Relaxed crystal structures

HgSbP (P3m1), relaxed in r2SCAN+rVV10:
{"group": "P3m1", "cell": {"a": 3.86, "c": 5.565}, "sites": [["Hg", "1a", 0, 0, 0], ["Sb", "1b", "1/3", "2/3", 0.4003], ["P", "1c", "2/3", "1/3", 0.658]]}

NaAuP (Cmce), relaxed in r2SCAN+rVV10:
{"group": "Cmce", "cell": {"a": 5.914, "b": 11.586, "c": 7.452}, "sites": [["Na", "8f", 0, 0.1513, 0.1136], ["Au", "8e", 0.25, 0.3832, 0.25], ["P", "8f", 0, 0.098, 0.5011]]}

LuPdP (Pnma), relaxed in r2SCAN+rVV10:
{"group": "Pnma", "cell": {"a": 6.749, "b": 3.905, "c": 7.645}, "sites": [["Lu", "4c", 0.0344, 0.25, 0.1862], ["Pd", "4c", 0.1452, 0.25, 0.5615], ["P", "4c", 0.2452, 0.25, 0.8753]]}

TmPdP (Pnma), relaxed in r2SCAN+rVV10:
{"group": "Pnma", "cell": {"a": 6.796, "b": 3.936, "c": 7.647}, "sites": [["Tm", "4c", 0.0324, 0.25, 0.1879], ["Pd", "4c", 0.1469, 0.25, 0.5617], ["P", "4c", 0.2472, 0.25, 0.8768]]}

CsCoP (P4/nmm), relaxed in r2SCAN+rVV10:
{"group": "P4/nmm", "origin": 2, "cell": {"a": 3.801, "c": 11.857}, "sites": [["Cs", "2c", 0.25, 0.25, 0.2757], ["Co", "2a", 0.75, 0.25, 0], ["P", "2c", 0.25, 0.25, 0.9079]]}

MgPtP (Pnma), no spin, relaxed in r2SCAN+rVV10:
{"group": "Pnma", "cell": {"a": 6.496, "b": 3.916, "c": 7.406}, "sites": [["Mg", "4c", 0.0064, 0.25, 0.181], ["Pt", "4c", 0.1916, 0.25, 0.585], ["P", "4c", 0.301, 0.25, 0.8896]]}
